Relaxed crystal structures

NiBe2 (Fddd), relaxed in PBE:
{"group": "Fddd", "origin": 1, "cell": {"a": 6.726, "b": 4.082, "c": 7.564}, "sites": [["Ni", "8a", 0, 0, 0], ["Be", "16e", 0.3325, 0, 0]]}

CoNi3Be4 (Im-3m), relaxed in PBE:
{"group": "Im-3m", "cell": {"a": 5.204}, "sites": [["Co", "2a", 0, 0, 0], ["Ni", "6b", 0, 0.5, 0.5], ["Be", "8c", 0.25, 0.25, 0.25]]}

Ni3RhBe4 (Im-3m), relaxed in PBE:
{"group": "Im-3m", "cell": {"a": 5.319}, "sites": [["Rh", "2a", 0, 0, 0], ["Ni", "6b", 0, 0.5, 0.5], ["Be", "8c", 0.25, 0.25, 0.25]]}

Mg2Ni (P6222), relaxed in PBE:
{"group": "P6_222", "cell": {"a": 5.2, "c": 13.209}, "sites": [["Ni", "3b", 0, 0, 0.5], ["Ni", "3d", 0.5, 0, 0.5], ["Mg", "6f", 0.5, 0, 0.116], ["Mg", "6i", 0.1643, 0.3286, 0]]}

Ni2BeSi (P21), relaxed in PBE:
{"group": "P2_1", "cell": {"a": 4.34, "b": 4.376, "c": 4.335, "beta": 89.45}, "sites": [["Ni", "2a", 0.1482, 0.143, 0.8912], ["Ni", "2a", 0.3563, 0.8537, 0.3934], ["Si", "2a", 0.8344, 0.8442, 0.6107], ["Be", "2a", 0.6513, 0.1524, 0.0874]]}

CoNi3Be4 (P4/mmm), relaxed in PBE:
{"group": "P4/mmm", "cell": {"a": 5.197, "c": 2.613}, "sites": [["Co", "1a", 0, 0, 0], ["Ni", "1c", 0.5, 0.5, 0], ["Ni", "2f", 0, 0.5, 0], ["Be", "4k", 0.2439, 0.2439, 0.5]]}
